Relaxed crystal structures

SrCa(CO3)2 (Pmc21), relaxed in r2SCAN+rVV10:
{"group": "Pmc2_1", "cell": {"a": 5.221, "b": 6.361, "c": 7.301}, "sites": [["Sr", "2a", 0, 0.1115, 0], ["Ca", "2b", 0.5, 0.4847, 0.2922], ["C", "2a", 0, 0.4138, 0.5818], ["C", "2b", 0.5, 0.0401, 0.3222], ["O", "2a", 0, 0.2435, 0.6704], ["O", "2b", 0.5, 0.1493, 0.8821], ["O", "4c", 0.2118, 0.4923, 0.0385], ["O", "4c", 0.2873, 0.1392, 0.2963]]}

BeB2C2 (Pmmn), relaxed in r2SCAN+rVV10:
{"group": "Pmmn", "origin": 2, "cell": {"a": 5.413, "b": 6.112, "c": 4.683}, "sites": [["Be", "4e", 0.25, 0.0463, 0.1822], ["B", "2a", 0.25, 0.25, 0.5207], ["B", "2b", 0.25, 0.75, 0.5021], ["B", "4f", 0.5018, 0.25, 0.0071], ["C", "2a", 0.25, 0.25, 0.8548], ["C", "2b", 0.25, 0.75, 0.167], ["C", "4f", 0.007, 0.25, 0.3386]]}

BeB2C2 (Pmmn), relaxed in rev-vdW-DF2:
{"group": "Pmmn", "origin": 2, "cell": {"a": 5.425, "b": 6.097, "c": 4.695}, "sites": [["Be", "4e", 0.25, 0.0457, 0.184], ["B", "2a", 0.25, 0.25, 0.5222], ["B", "2b", 0.25, 0.75, 0.5008], ["B", "4f", 0.5018, 0.25, 0.0086], ["C", "2a", 0.25, 0.25, 0.856], ["C", "2b", 0.25, 0.75, 0.1655], ["C", "4f", 0.0068, 0.25, 0.3401]]}

NaCN2H (Pbcm), relaxed in r2SCAN+rVV10:
{"group": "Pbcm", "cell": {"a": 3.417, "b": 10.376, "c": 6.346}, "sites": [["Na", "4c", 0.2279, 0.25, 0], ["C", "4d", 0.1954, 0.5493, 0.25], ["N", "4d", 0.115, 0.4298, 0.25], ["N", "4d", 0.297, 0.6592, 0.25], ["H", "4d", 0.1794, 0.9135, 0.25]]}

CH4ON2 (P-421m), relaxed in r2SCAN+rVV10:
{"group": "P-42_1m", "cell": {"a": 5.465, "c": 4.654}, "sites": [["C", "2c", 0, 0.5, 0.1782], ["H", "4e", 0.1471, 0.6471, 0.5449], ["H", "4e", 0.2629, 0.7629, 0.2211], ["O", "2c", 0, 0.5, 0.9065], ["N", "4e", 0.1485, 0.6485, 0.3275]]}

NH3 (P213), relaxed in r2SCAN+rVV10:
{"group": "P2_13", "cell": {"a": 4.889}, "sites": [["N", "4a", 0.2163, 0.2163, 0.2163], ["H", "12b", 0.3907, 0.2718, 0.1165]]}
